Relaxed surfaces of Co2NiPt3 (P21/m)

Miller indices refer to the conventional cell with roughly a = 4.5 Å, b = 5.4 Å, c = 6.5 Å, beta = 88.0°. A slab's termination, or an adsorbate's site, needn't be the most stable one. Unless it was free, the lattice is the bulk crystal's, which may come from another functional.

A (001) slab (8 Co, 4 Ni and 12 Pt atoms, net moment 25.1 μB), relaxed in r2SCAN:
24
Lattice="4.5541 0 0 0 5.3857 0 0 0 25.0873" pbc="T T F"
Pt 0.929 2.704 7.115
Pt 0.929 5.375 7.115
Co 3.272 1.346 7.201
Ni 3.261 4.039 7.179
Pt 2.545 0 9.305
Co 0.271 1.346 9.257
Pt 2.545 2.693 9.305
Co 0.301 4.039 9.278
Ni 1.829 1.346 11.436
Co 1.81 4.039 11.426
Pt 4.099 2.694 11.472
Pt 4.099 5.384 11.472
Pt 1.192 0.001 13.615
Pt 1.192 2.692 13.615
Co 3.481 1.346 13.661
Ni 3.462 4.039 13.651
Pt 2.746 0 15.782
Co 0.435 1.346 15.809
Pt 2.746 2.693 15.782
Co 0.466 4.039 15.83
Ni 2.03 1.346 17.909
Co 2.019 4.039 17.887
Pt 4.362 0.011 17.972
Pt 4.362 2.682 17.972

A (12-1) slab (20 Co, 10 Ni and 30 Pt atoms, net moment 63.1 μB), relaxed in r2SCAN:
60
Lattice="8.0844 0 0 -2.6769 9.0952 0 0 0 22.9323" pbc="T T F"
Pt 1.351 1.463 7.109
Pt 4.047 1.484 7.139
Pt 6.752 1.513 7.148
Pt -1.325 6.025 7.116
Pt 1.358 6.03 7.15
Pt 4.057 6.044 7.142
Ni 0.052 3.687 7.187
Co 2.681 3.705 7.212
Co 5.389 3.708 7.153
Ni 0.014 8.242 7.185
Co 5.404 8.244 7.186
Co 2.71 8.265 7.183
Co 0.071 2.143 9.254
Co 2.685 2.117 9.275
Ni 5.374 2.137 9.281
Pt 1.365 4.432 9.346
Pt 4.068 4.406 9.298
Pt 6.759 4.415 9.31
Co -0.012 6.683 9.253
Ni 2.729 6.686 9.28
Co 5.425 6.671 9.281
Pt -1.33 8.965 9.318
Pt 1.366 8.953 9.316
Pt 4.075 8.977 9.317
Pt 6.748 2.817 11.441
Co 5.381 5.105 11.448
Ni 0.024 0.561 11.453
Co 2.73 0.565 11.485
Co 5.355 0.558 11.46
Pt 4.056 2.835 11.466
Pt 1.363 2.853 11.491
Ni 0.003 5.108 11.479
Co 2.756 5.112 11.472
Pt -1.325 7.383 11.466
Pt 1.374 7.362 11.454
Pt 4.061 7.403 11.478
Pt 6.746 1.238 13.586
Pt 1.352 1.255 13.622
Pt 4.043 1.263 13.635
Pt -1.32 5.8 13.614
Pt 1.36 5.788 13.616
Pt 4.068 5.812 13.617
Co -0.044 3.527 13.679
Ni 2.737 3.533 13.652
Co 5.426 3.552 13.657
Co 0.009 8.094 13.651
Ni 2.705 8.079 13.652
Co 5.446 8.082 13.679
Ni -0.025 1.983 15.745
Co 5.431 1.965 15.72
Co 0.031 6.521 15.747
Co 2.724 6.5 15.75
Ni 5.421 6.523 15.748
Co 2.722 1.962 15.779
Pt 1.359 4.157 15.784
Pt 4.064 4.186 15.793
Pt 6.76 4.207 15.823
Pt -1.325 8.74 15.817
Pt 1.377 8.722 15.79
Pt 4.076 8.735 15.783

A (201) slab (20 Co, 10 Ni and 30 Pt atoms, net moment 63.1 μB), relaxed in r2SCAN:
60
Lattice="5.3857 0 0 0 13.6303 0 0 0 22.999" pbc="T T F"
Pt 2.695 12.946 7.143
Pt 5.383 12.946 7.143
Ni 1.346 1.627 7.206
Co 4.039 1.638 7.236
Pt 0.007 3.843 7.187
Pt 2.686 3.843 7.187
Co 1.346 6.2 7.222
Co 4.039 6.178 7.181
Pt 2.699 8.41 7.158
Pt 5.379 8.41 7.158
Ni 4.039 10.731 7.197
Co 1.346 10.732 7.251
Co 1.346 3.211 9.335
Ni 4.039 3.206 9.317
Pt 2.701 5.471 9.346
Pt 5.378 5.471 9.346
Ni 1.346 7.742 9.292
Co 4.039 7.733 9.285
Co 1.346 12.298 9.276
Co 4.039 12.289 9.283
Pt 0.004 0.921 9.353
Pt 2.689 0.921 9.353
Pt 2.695 10.016 9.352
Pt 5.383 10.016 9.352
Ni 1.346 0.217 11.497
Co 4.039 0.218 11.488
Pt 2.696 2.491 11.513
Pt 5.382 2.491 11.513
Co 1.346 4.771 11.48
Co 4.039 4.787 11.519
Pt 0.004 7.067 11.486
Pt 2.689 7.067 11.486
Co 1.346 9.34 11.511
Ni 4.039 9.341 11.502
Pt 0 11.594 11.5
Pt 2.693 11.594 11.5
Pt 2.696 8.637 13.646
Pt 5.382 8.637 13.646
Pt 0.003 13.173 13.647
Pt 2.69 13.173 13.647
Co 1.346 1.825 13.714
Ni 4.039 1.816 13.707
Pt 0.008 4.088 13.653
Pt 2.685 4.088 13.653
Co 4.039 6.347 13.664
Ni 1.346 6.352 13.682
Co 1.346 10.9 13.716
Co 4.039 10.89 13.723
Co 4.039 12.457 15.748
Pt 0.007 1.148 15.841
Pt 2.686 1.148 15.841
Co 1.346 3.38 15.818
Co 4.039 3.358 15.777
Pt 2.7 5.715 15.812
Pt 5.379 5.715 15.812
Co 1.346 7.92 15.763
Ni 4.039 7.931 15.793
Ni 1.346 12.457 15.802
Pt 0.002 10.242 15.856
Pt 2.69 10.242 15.856

A (010) slab (16 Co, 8 Ni and 24 Pt atoms, net moment 50.9 μB), relaxed in r2SCAN:
48
Lattice="7.8027 0 0 2.7735 7.5937 0 0 0 24.9915" pbc="T T F"
Co 0.938 2.56 7.399
Ni 1.859 5.053 7.379
Co 10.551 7.572 7.37
Pt 2.179 0.627 8.435
Pt 6.517 1.904 8.439
Pt 4.051 5.695 8.44
Pt 8.365 6.948 8.446
Pt 3.161 3.156 8.456
Pt 7.454 4.452 8.451
Co 4.344 1.213 9.722
Co 5.317 3.849 9.723
Co 1.856 5.044 9.744
Co 7.807 0.041 9.789
Ni 6.195 6.321 9.759
Ni 8.72 2.52 9.86
Pt 2.239 0.607 11.165
Pt 6.458 1.934 11.171
Pt 3.186 3.134 11.169
Pt 7.437 4.442 11.158
Pt 4.053 5.689 11.156
Pt 8.354 6.967 11.158
Co 7.808 0.056 12.395
Co 0.921 2.506 12.431
Ni 1.853 5.036 12.418
Ni 4.368 1.239 12.573
Co 5.294 3.853 12.597
Co 6.21 6.303 12.561
Pt 2.149 0.645 13.833
Pt 6.568 1.892 13.836
Pt 3.066 3.17 13.833
Pt 7.527 4.404 13.827
Pt 3.943 5.731 13.821
Pt 8.474 6.931 13.823
Ni 6.206 6.316 15.132
Co 4.371 1.247 15.248
Ni 8.709 2.524 15.232
Co 5.293 3.838 15.203
Co 0.028 0.052 15.268
Co 1.83 5.009 15.269
Pt 2.166 0.655 16.541
Pt 3.077 3.151 16.545
Pt 8.449 6.953 16.535
Pt 6.565 1.899 16.552
Pt 7.467 4.424 16.557
Pt 4.003 5.701 16.553
Ni 4.374 1.256 17.613
Co 5.263 3.775 17.621
Co 6.226 6.357 17.592

A (001) slab with O added as an adsorbate (16 Co, 8 Ni, 1 O and 24 Pt atoms, net moment 50.3 μB), relaxed in r2SCAN with the first 24 atoms held:
49
Lattice="4.5541 5.3857 0 -4.5541 5.3857 0 0 0 25.0873" pbc="T T F"
Pt 0.929 2.704 5.866
Ni -1.293 4.039 5.929
Ni 3.261 4.039 5.929
Pt -3.625 5.375 5.866
Pt 0.929 5.375 5.866
Pt 0.929 8.089 5.866
Co -1.282 6.732 5.951
Co 3.272 6.732 5.951
Co 0.271 1.346 8.007
Co 0.301 4.039 8.028
Co 0.271 6.732 8.007
Co 0.301 9.425 8.028
Pt -2.009 2.693 8.055
Pt -2.009 5.386 8.055
Pt 2.545 5.386 8.055
Pt -2.009 8.078 8.055
Pt -0.455 2.694 10.223
Co -2.744 4.039 10.176
Co 1.81 4.039 10.176
Pt -0.455 5.384 10.223
Pt 4.099 5.384 10.223
Ni -2.725 6.732 10.186
Ni 1.829 6.732 10.186
Pt -0.455 8.08 10.223
Pt -3.35 5.387 12.35
Pt 1.203 8.082 12.347
Co -1.07 1.346 12.409
Pt 1.195 2.692 12.367
Ni -1.085 4.037 12.406
Pt 1.194 5.387 12.362
Co -1.066 6.739 12.426
Ni -1.093 9.424 12.417
Co 0.429 1.346 14.535
Pt -1.808 2.693 14.534
Pt -1.83 5.407 14.549
Co 0.427 6.751 14.524
Co 0.46 9.432 14.543
Co 0.461 4.04 14.556
Pt 2.727 5.381 14.555
Pt -1.831 8.085 14.57
Co -2.492 4.054 16.627
Pt -0.28 2.698 16.741
Pt -0.158 5.435 16.684
Pt 4.397 5.379 16.688
Ni -2.435 6.72 16.741
Ni 2.072 6.714 16.662
Pt -0.084 8.086 16.681
Co 2.101 4.113 16.779
O 1.476 2.714 17.814
